Relaxed structures: K4InBr5

In K4InBr5, a fraction x of the Br atoms was replaced by Cl. Every composition used one cell of 10 atoms with 5 of these sites, and the atoms and the lattice relaxed.

K4InBr5 (I4/m), relaxed in PBEsol (VASP):
{"group": "I4/m", "cell": {"a": 10.355, "c": 6.539}, "sites": [["Br", "2b", 0, 0, 0.5], ["Br", "8h", 0.0993, 0.6999, 0], ["In", "2a", 0, 0, 0], ["K", "8h", 0.1011, 0.7009, 0.5]]}

K4InBr4Cl (I4/m), relaxed in PBEsol (VASP):
{"group": "I4/m", "cell": {"a": 10.258, "c": 6.499}, "sites": [["Br", "8h", 0.0968, 0.6999, 0], ["Cl", "2b", 0, 0, 0.5], ["In", "2a", 0, 0, 0], ["K", "8h", 0.0978, 0.7092, 0.5]]}

K4InBr4Cl (I4/m), relaxed in r2SCAN (VASP):
{"group": "I4/m", "cell": {"a": 10.362, "c": 6.564}, "sites": [["Br", "8h", 0.0978, 0.6979, 0], ["Cl", "2b", 0, 0, 0.5], ["In", "2a", 0, 0, 0], ["K", "8h", 0.0983, 0.7089, 0.5]]}

K4InBr2Cl3 (C2/m), relaxed in HSE06 (VASP):
{"group": "C2/m", "cell": {"a": 14.518, "b": 6.507, "c": 10.26, "beta": 134.9}, "sites": [["Br", "4i", 0.0999, 0, 0.404], ["Cl", "2b", 0, 0.5, 0], ["Cl", "4i", 0.1988, 0.5, 0.7993], ["In", "2a", 0, 0, 0], ["K", "4i", 0.0947, 0.5, 0.3983], ["K", "4i", 0.2114, 0, 0.8166]]}

K4InBr2Cl3 (C2/m), relaxed in PBEsol (VASP):
{"group": "C2/m", "cell": {"a": 14.222, "b": 6.384, "c": 10.059, "beta": 134.81}, "sites": [["Br", "4i", 0.0992, 0, 0.4025], ["Cl", "2b", 0, 0.5, 0], ["Cl", "4i", 0.2008, 0.5, 0.7994], ["In", "2a", 0, 0, 0], ["K", "4i", 0.0942, 0.5, 0.397], ["K", "4i", 0.2119, 0, 0.8172]]}

K4InBr2Cl3 (C2/m), relaxed in r2SCAN (VASP):
{"group": "C2/m", "cell": {"a": 14.368, "b": 6.444, "c": 10.158, "beta": 134.86}, "sites": [["Br", "4i", 0.1001, 0, 0.4051], ["Cl", "2b", 0, 0.5, 0], ["Cl", "4i", 0.1987, 0.5, 0.7983], ["In", "2a", 0, 0, 0], ["K", "4i", 0.0948, 0.5, 0.3978], ["K", "4i", 0.2115, 0, 0.8173]]}

K4InBrCl4 (Cm), relaxed in PBEsol (VASP):
{"group": "Cm", "cell": {"a": 14.111, "b": 6.319, "c": 9.975, "beta": 134.94}, "sites": [["Br", "2a", 0.0989, 0, 0.3985], ["Cl", "2a", 0.2018, 0.5, 0.8025], ["Cl", "2a", 0.3032, 0, 0.2053], ["Cl", "2a", 0.4, 0.5, 0.5946], ["Cl", "2a", 0.4967, 0, 0.997], ["In", "2a", 0.4962, 0.5, 0.9908], ["K", "2a", 0.1023, 0.5, 0.4015], ["K", "2a", 0.2037, 0, 0.8127], ["K", "2a", 0.2911, 0.5, 0.1935], ["K", "2a", 0.4061, 0, 0.6035]]}

K4InCl5 (I4/m), relaxed in PBEsol (VASP):
{"group": "I4/m", "cell": {"a": 9.892, "c": 6.249}, "sites": [["Cl", "2b", 0, 0, 0.5], ["Cl", "8h", 0.1002, 0.6978, 0], ["In", "2a", 0, 0, 0], ["K", "8h", 0.1018, 0.7007, 0.5]]}

K4InCl5 (I4/m), relaxed in r2SCAN (VASP):
{"group": "I4/m", "cell": {"a": 9.98, "c": 6.303}, "sites": [["Cl", "2b", 0, 0, 0.5], ["Cl", "8h", 0.1012, 0.6958, 0], ["In", "2a", 0, 0, 0], ["K", "8h", 0.1023, 0.7004, 0.5]]}
